Relaxed crystal structures

Sr2Cu6P5 (I4/mmm), relaxed in r2SCAN+rVV10:
{"group": "I4/mmm", "cell": {"a": 4.076, "c": 24.431}, "sites": [["Sr", "4e", 0, 0, 0.1488], ["Cu", "4d", 0, 0.5, 0.25], ["Cu", "8g", 0, 0.5, 0.0519], ["P", "2a", 0, 0, 0], ["P", "4e", 0, 0, 0.3016], ["P", "4e", 0, 0, 0.3965]]}

CsCu6P2 (P4/mmm), relaxed in r2SCAN+rVV10:
{"group": "P4/mmm", "cell": {"a": 4.073, "c": 9.48}, "sites": [["Cs", "1a", 0, 0, 0], ["Cu", "4i", 0, 0.5, 0.3461], ["Cu", "1b", 0, 0, 0.5], ["Cu", "1d", 0.5, 0.5, 0.5], ["P", "2h", 0.5, 0.5, 0.2447]]}

CsCu6P2 (P4/mmm), relaxed in PBE:
{"group": "P4/mmm", "cell": {"a": 4.151, "c": 9.644}, "sites": [["Cs", "1a", 0, 0, 0], ["Cu", "4i", 0, 0.5, 0.3444], ["Cu", "1b", 0, 0, 0.5], ["Cu", "1d", 0.5, 0.5, 0.5], ["P", "2h", 0.5, 0.5, 0.2476]]}

RbCu6P2 (P4/mmm), relaxed in r2SCAN+rVV10:
{"group": "P4/mmm", "cell": {"a": 4.065, "c": 9.068}, "sites": [["Rb", "1a", 0, 0, 0], ["Cu", "4i", 0, 0.5, 0.3386], ["Cu", "1b", 0, 0, 0.5], ["Cu", "1d", 0.5, 0.5, 0.5], ["P", "2h", 0.5, 0.5, 0.2323]]}

NaCu4P2 (R-3m), relaxed in r2SCAN+rVV10:
{"group": "R-3m", "cell": {"a": 3.915, "c": 23.313}, "sites": [["Na", "3a", 0, 0, 0], ["Cu", "6c", 0, 0, 0.4297], ["Cu", "6c", 0, 0, 0.1425], ["P", "6c", 0, 0, 0.245]]}

KCu4P2 (Cmmm), relaxed in r2SCAN+rVV10:
{"group": "Cmmm", "cell": {"a": 3.916, "b": 15.189, "c": 3.992}, "sites": [["K", "2a", 0, 0, 0], ["Cu", "4j", 0, 0.2008, 0.5], ["Cu", "4i", 0, 0.306, 0], ["P", "4j", 0, 0.3744, 0.5]]}

KCu4P2 (P63/mmc), relaxed in r2SCAN+rVV10:
{"group": "P6_3/mmc", "cell": {"a": 3.938, "c": 16.947}, "sites": [["K", "2d", "1/3", "2/3", 0.75], ["Cu", "4e", 0, 0, 0.0938], ["Cu", "4f", "1/3", "2/3", 0.9667], ["P", "4f", "1/3", "2/3", 0.1072]]}
